Relaxed crystal structures

PbHf2O6 (Pbcn), relaxed in r2SCAN:
{"group": "Pbcn", "cell": {"a": 4.961, "b": 17.455, "c": 5.287}, "sites": [["Hf", "4c", 0, 0.0603, 0.25], ["Pb", "4c", 0, 0.3939, 0.25], ["Hf", "4c", 0, 0.7274, 0.25], ["O", "8d", 0.2705, 0.1328, 0.4135], ["O", "8d", 0.2808, 0.4675, 0.4299], ["O", "8d", 0.2697, 0.7965, 0.43]]}

PbHf2O6 (P321), relaxed in r2SCAN:
{"group": "P321", "cell": {"a": 9.162, "c": 4.761}, "sites": [["Pb", "1a", 0, 0, 0], ["Pb", "2d", "1/3", "2/3", 0.4978], ["Hf", "3e", 0.3638, 0, 0], ["Hf", "3f", 0.6988, 0, 0.5], ["O", "6g", 0.1271, 0.8959, 0.7656], ["O", "6g", 0.434, 0.5358, 0.7386], ["O", "6g", 0.2209, 0.7872, 0.2602]]}

Hf2GeO6 (I41/a), relaxed in r2SCAN:
{"group": "I4_1/a", "origin": 1, "cell": {"a": 4.947, "c": 31.334}, "sites": [["Hf", "4a", 0, 0, 0], ["Hf", "4b", 0, 0, 0.5], ["Hf", "8e", 0, 0, 0.1664], ["Ge", "8e", 0, 0, 0.3348], ["O", "16f", 0.3011, 0.19, 0.9701], ["O", "16f", 0.2314, 0.197, 0.3046], ["O", "16f", 0.261, 0.1798, 0.638]]}

Hf2SnO6 (Pbcn), relaxed in r2SCAN:
{"group": "Pbcn", "cell": {"a": 4.864, "b": 17.224, "c": 5.22}, "sites": [["Hf", "4c", 0, 0.0584, 0.25], ["Hf", "4c", 0, 0.7261, 0.25], ["Sn", "4c", 0, 0.3912, 0.25], ["O", "8d", 0.2256, 0.2983, 0.0775], ["O", "8d", 0.2261, 0.369, 0.5756], ["O", "8d", 0.2271, 0.0361, 0.5797]]}

Hf2TiO6 (P21/c), relaxed in r2SCAN:
{"group": "P2_1/c", "cell": {"a": 5.02, "b": 5.071, "c": 15.716, "beta": 99.4}, "sites": [["Hf", "4e", 0.2852, 0.0394, 0.0697], ["Ti", "4e", 0.2629, 0.043, 0.4037], ["Hf", "4e", 0.2772, 0.0495, 0.7362], ["O", "4e", 0.0489, 0.3209, 0.1149], ["O", "4e", 0.077, 0.3159, 0.448], ["O", "4e", 0.074, 0.3419, 0.7859], ["O", "4e", 0.4524, 0.7414, 0.1553], ["O", "4e", 0.4373, 0.7638, 0.4889], ["O", "4e", 0.452, 0.7666, 0.8256]]}

HfGeO4 (I-4), relaxed in r2SCAN:
{"group": "I-4", "cell": {"a": 10.84, "c": 10.604}, "sites": [["Ge", "2a", 0, 0, 0], ["Hf", "2b", 0, 0, 0.5], ["Ge", "2c", 0, 0.5, 0.25], ["Hf", "2d", 0, 0.5, 0.75], ["Hf", "8g", 0.4, 0.8073, -0.0002], ["Ge", "8g", 0.291, 0.1026, 0.0011], ["Hf", "8g", 0.0922, 0.2009, 0.2507], ["Ge", "8g", 0.2029, 0.896, 0.256], ["O", "8g", 0.4376, 0.1156, 0.081], ["O", "8g", 0.1408, 0.0792, 0.0745], ["O", "8g", 0.3142, 0.9619, 0.9192], ["O", "8g", 0.282, 0.2432, 0.9176], ["O", "8g", 0.3417, 0.918, 0.1706], ["O", "8g", 0.0636, 0.8784, 0.174], ["O", "8g", 0.2291, 0.7546, 0.3368], ["O", "8g", 0.1751, 0.0377, 0.3373], ["O", "8g", 0.1583, 0.0194, 0.5862], ["O", "8g", 0.1394, 0.5133, 0.1687]]}

HfGeO4 (C2), relaxed in r2SCAN:
{"group": "C2", "cell": {"a": 15.405, "b": 10.594, "c": 9.668, "beta": 108.6}, "sites": [["Ge", "2a", 0, 0.033, 0], ["Hf", "2a", 0, 0.5014, 0], ["Hf", "2b", 0, 0.0025, 0.5], ["Ge", "2b", 0, 0.5032, 0.5], ["Hf", "4c", 0.3291, 0.0013, 0.1708], ["Hf", "4c", 0.3273, -0.0022, 0.6591], ["Hf", "4c", 0.1688, 0.2529, 0.092], ["Hf", "4c", 0.1666, 0.249, 0.5866], ["Hf", "4c", 0.493, 0.2502, 0.2433], ["Ge", "4c", 0.1636, -0.0043, 0.8394], ["Ge", "4c", 0.1578, -0.0033, 0.3224], ["Ge", "4c", -0.0004, 0.2549, 0.7484], ["Ge", "4c", 0.3305, 0.2421, 0.9194], ["Ge", "4c", 0.3358, 0.2503, 0.4291], ["O", "4c", 0.223, 0.0803, 0.7341], ["O", "4c", 0.1035, 0.0786, 0.9447], ["O", "4c", 0.0771, 0.9197, 0.698], ["O", "4c", 0.2576, 0.9179, 0.9654], ["O", "4c", 0.2211, 0.0833, 0.2301], ["O", "4c", 0.1077, 0.0816, 0.4361], ["O", "4c", 0.0648, 0.9289, 0.1756], ["O", "4c", 0.2513, 0.9191, 0.4552], ["O", "4c", 0.0656, 0.5851, 0.8808], ["O", "4c", 0.1005, 0.4143, 0.1468], ["O", "4c", 0.0595, 0.5806, 0.3949], ["O", "4c", 0.0883, 0.4175, 0.6324], ["O", "4c", 0.058, 0.1702, 0.6477], ["O", "4c", 0.9442, 0.1726, 0.8581], ["O", "4c", 0.9082, 0.3299, 0.6145], ["O", "4c", 0.0837, 0.3379, 0.8875], ["O", "4c", 0.3986, 0.1632, 0.828], ["O", "4c", 0.2674, 0.1631, 0.0184], ["O", "4c", 0.2456, 0.3291, 0.7869], ["O", "4c", 0.4094, 0.3263, 0.0566], ["O", "4c", 0.391, 0.1686, 0.3227], ["O", "4c", 0.2766, 0.17, 0.532], ["O", "4c", 0.2489, 0.3306, 0.2945], ["O", "4c", 0.4224, 0.3363, 0.5601]]}

HfGeO4 (C2), relaxed in HSEsol:
{"group": "C2", "cell": {"a": 15.299, "b": 10.473, "c": 9.599, "beta": 108.56}, "sites": [["Ge", "2a", 0, 0.033, 0], ["Hf", "2a", 0, 0.5025, 0], ["Hf", "2b", 0, 0.004, 0.5], ["Ge", "2b", 0, 0.5047, 0.5], ["Hf", "4c", 0.3291, 0.0023, 0.1709], ["Hf", "4c", 0.3273, -0.001, 0.6593], ["Hf", "4c", 0.1685, 0.2536, 0.0917], ["Hf", "4c", 0.1666, 0.25, 0.5868], ["Hf", "4c", 0.4931, 0.2517, 0.2436], ["Ge", "4c", 0.1635, -0.0039, 0.8401], ["Ge", "4c", 0.1576, -0.0026, 0.3223], ["Ge", "4c", -0.0007, 0.2564, 0.7483], ["Ge", "4c", 0.3303, 0.2428, 0.9197], ["Ge", "4c", 0.3358, 0.2516, 0.4291], ["O", "4c", 0.2227, 0.0819, 0.7348], ["O", "4c", 0.1034, 0.0798, 0.9449], ["O", "4c", 0.0773, 0.9201, 0.6979], ["O", "4c", 0.2579, 0.9181, 0.9653], ["O", "4c", 0.2208, 0.0848, 0.2302], ["O", "4c", 0.1079, 0.0837, 0.4358], ["O", "4c", 0.0645, 0.9297, 0.1752], ["O", "4c", 0.2511, 0.9195, 0.4548], ["O", "4c", 0.0659, 0.5876, 0.8816], ["O", "4c", 0.1001, 0.4142, 0.1471], ["O", "4c", 0.0593, 0.5831, 0.3949], ["O", "4c", 0.0879, 0.4179, 0.6321], ["O", "4c", 0.0576, 0.1707, 0.6479], ["O", "4c", 0.9445, 0.1727, 0.8581], ["O", "4c", 0.9082, 0.3321, 0.6144], ["O", "4c", 0.0834, 0.3399, 0.8872], ["O", "4c", 0.3985, 0.1636, 0.8283], ["O", "4c", 0.2673, 0.163, 0.0182], ["O", "4c", 0.2458, 0.3308, 0.7873], ["O", "4c", 0.4086, 0.329, 0.0566], ["O", "4c", 0.3908, 0.169, 0.323], ["O", "4c", 0.2767, 0.1707, 0.532], ["O", "4c", 0.249, 0.3323, 0.2946], ["O", "4c", 0.4219, 0.3387, 0.5601]]}

HfGeO4 (P1), relaxed in r2SCAN:
{"group": "P1", "cell": {"a": 9.376, "b": 9.317, "c": 9.679, "alpha": 105.19, "beta": 105.4, "gamma": 68.83}, "sites": [["Ge", "1a", 0.976, 0.032, 0.997], ["Ge", "1a", 0.5125, 0.5026, -0.0103], ["Ge", "1a", 0.5133, 0.5061, 0.4925], ["Ge", "1a", 0.8498, 0.8301, 0.1523], ["Ge", "1a", 0.1752, 0.1587, 0.3144], ["Ge", "1a", 0.8547, 0.8386, 0.6701], ["Ge", "1a", 0.7626, 0.2535, 0.7411], ["Ge", "1a", 0.7603, 0.2563, 0.2504], ["Ge", "1a", 0.1004, 0.5729, 0.9039], ["Ge", "1a", 0.4389, 0.9177, 0.0723], ["Ge", "1a", 0.0952, 0.5854, 0.4043], ["Ge", "1a", 0.4245, 0.9193, 0.5681], ["Hf", "1a", 0.1789, 0.1623, 0.83], ["Hf", "1a", 0.0101, -0.0032, 0.4857], ["Hf", "1a", 0.3515, 0.333, 0.163], ["Hf", "1a", 0.6817, 0.6687, 0.8229], ["Hf", "1a", 0.3425, 0.3378, 0.6511], ["Hf", "1a", 0.6803, 0.6717, 0.3275], ["Hf", "1a", 0.9262, 0.4165, 0.0774], ["Hf", "1a", 0.5938, 0.0887, 0.9086], ["Hf", "1a", 0.9354, 0.4209, 0.5749], ["Hf", "1a", 0.5963, 0.0835, 0.4093], ["Hf", "1a", 0.2591, 0.7481, 0.2297], ["Hf", "1a", 0.2648, 0.7558, 0.7413], ["O", "1a", 0.1568, 0.3156, 0.7073], ["O", "1a", 0.028, 0.1797, 0.9489], ["O", "1a", 0.171, 0.9803, 0.6728], ["O", "1a", 0.37, 0.1837, 0.9669], ["O", "1a", 0.7102, 0.8592, 0.2614], ["O", "1a", 0.8301, 0.9742, 0.0492], ["O", "1a", 0.0157, 0.8402, 0.2879], ["O", "1a", 0.8403, 0.6583, 0.0253], ["O", "1a", 0.1552, 0.3047, 0.2174], ["O", "1a", 0.7075, 0.8622, 0.7648], ["O", "1a", 0.0378, 0.1886, 0.4239], ["O", "1a", 0.8239, 0.9765, 0.5595], ["O", "1a", 0.1495, 0.9938, 0.1666], ["O", "1a", 0.0174, 0.8666, 0.8148], ["O", "1a", 0.3465, 0.1723, 0.4506], ["O", "1a", 0.8401, 0.6691, 0.5323], ["O", "1a", 0.4897, 0.6443, 0.8861], ["O", "1a", 0.3734, 0.5217, 0.0929], ["O", "1a", 0.6813, 0.5126, 0.1235], ["O", "1a", 0.5026, 0.3338, 0.8564], ["O", "1a", 0.4889, 0.6403, 0.3822], ["O", "1a", 0.3729, 0.5284, 0.5942], ["O", "1a", 0.6859, 0.5049, 0.6234], ["O", "1a", 0.5075, 0.3319, 0.3637], ["O", "1a", 0.917, 0.2275, 0.6532], ["O", "1a", 0.7851, 0.1164, 0.3545], ["O", "1a", 0.7802, 0.1201, 0.8523], ["O", "1a", 0.8948, 0.2305, 0.1418], ["O", "1a", 0.5933, 0.2404, 0.6104], ["O", "1a", 0.7718, 0.4281, 0.3764], ["O", "1a", 0.7706, 0.4235, 0.8738], ["O", "1a", 0.5963, 0.245, 0.1155], ["O", "1a", 0.2325, 0.5666, 0.7994], ["O", "1a", 0.4492, 0.7818, 0.1749], ["O", "1a", 0.1182, 0.4181, -0.0084], ["O", "1a", 0.5861, 0.8934, 0.977], ["O", "1a", 0.9252, 0.5797, 0.7752], ["O", "1a", 0.4383, 0.088, 0.2076], ["O", "1a", 0.1005, 0.7331, 0.0431], ["O", "1a", 0.2808, 0.9309, 0.9259], ["O", "1a", 0.2322, 0.5601, 0.2974], ["O", "1a", 0.4562, 0.7768, 0.6736], ["O", "1a", 0.1205, 0.4452, 0.5066], ["O", "1a", 0.568, 0.8949, 0.4682], ["O", "1a", 0.9231, 0.577, 0.2763], ["O", "1a", 0.4258, 0.0881, 0.7071], ["O", "1a", 0.097, 0.7531, 0.5404], ["O", "1a", 0.2576, 0.9134, 0.4289]]}
